Relaxed structures: WTe2 on Mo0.5W0.5S2

In the stack, the two sheets are strained by up to about 3% to share a cell.

The stack (Mo8S32Te26W21), relaxed in r2SCAN+rVV10:
87
Lattice="12.7346 0 0 6.3673 11.0291 0 0 0 24.3716" pbc="T T F"
S 3.184 1.841 7.004
S 6.367 1.841 7.005
S 9.551 1.841 7.004
S 12.735 1.84 7.004
S 4.775 4.593 7.002
S 7.96 4.593 7.002
S 11.143 4.593 7.001
S 14.327 4.593 7.001
S 6.367 7.356 7.004
S 9.551 7.355 7.004
S 12.735 7.356 7.003
S 15.918 7.355 7.003
S 7.959 10.107 7.002
S 11.143 10.107 7.002
S 14.326 10.107 7.002
S 17.51 10.107 7.002
W 4.776 2.764 8.561
W 7.959 2.763 8.561
W 11.143 2.763 8.559
W 14.327 2.764 8.559
Mo 3.184 5.51 8.558
Mo 6.368 5.509 8.561
Mo 9.551 5.508 8.559
Mo 12.735 5.509 8.556
W 7.959 8.278 8.561
W 11.142 8.278 8.558
W 14.326 8.279 8.558
W 17.51 8.279 8.56
Mo 6.367 11.023 8.56
Mo 9.55 11.024 8.56
Mo 12.733 11.023 8.56
Mo 15.918 11.023 8.56
S 3.185 1.843 10.118
S 6.367 1.841 10.119
S 9.551 1.84 10.119
S 12.737 1.841 10.115
S 4.776 4.595 10.119
S 7.961 4.591 10.119
S 11.144 4.591 10.113
S 14.329 4.595 10.112
S 6.367 7.355 10.119
S 9.551 7.351 10.114
S 12.733 7.354 10.109
S 15.916 7.357 10.113
S 7.959 10.107 10.119
S 11.141 10.106 10.118
S 14.322 10.107 10.117
S 17.51 10.108 10.119
Te 2.269 0.735 13.768
Te 11.573 1.584 13.769
Te 8.145 2.433 13.767
Te 4.719 3.278 13.768
Te 14.023 4.127 13.772
Te 10.593 4.979 13.772
Te 7.166 5.826 13.767
Te 16.475 6.671 13.771
Te 13.047 7.524 13.774
Te 9.617 8.374 13.77
Te 6.188 9.219 13.768
Te 15.495 10.068 13.768
Te 12.068 10.918 13.768
W 0.31 0.17 15.572
W 9.616 1.019 15.573
W 6.188 1.867 15.573
W 2.759 2.714 15.573
W 12.064 3.563 15.573
W 8.635 4.412 15.573
W 5.209 5.26 15.573
W 14.515 6.108 15.573
W 11.085 6.958 15.574
W 7.657 7.806 15.572
W 16.963 8.654 15.573
W 13.535 9.502 15.573
W 10.107 10.352 15.573
Te 2.269 0.736 17.375
Te 11.575 1.584 17.375
Te 8.147 2.432 17.375
Te 4.718 3.281 17.375
Te 14.024 4.129 17.376
Te 10.596 4.978 17.375
Te 7.167 5.826 17.376
Te 16.473 6.674 17.375
Te 13.045 7.523 17.376
Te 9.616 8.371 17.375
Te 6.188 9.22 17.375
Te 15.493 10.068 17.375
Te 12.065 10.916 17.375
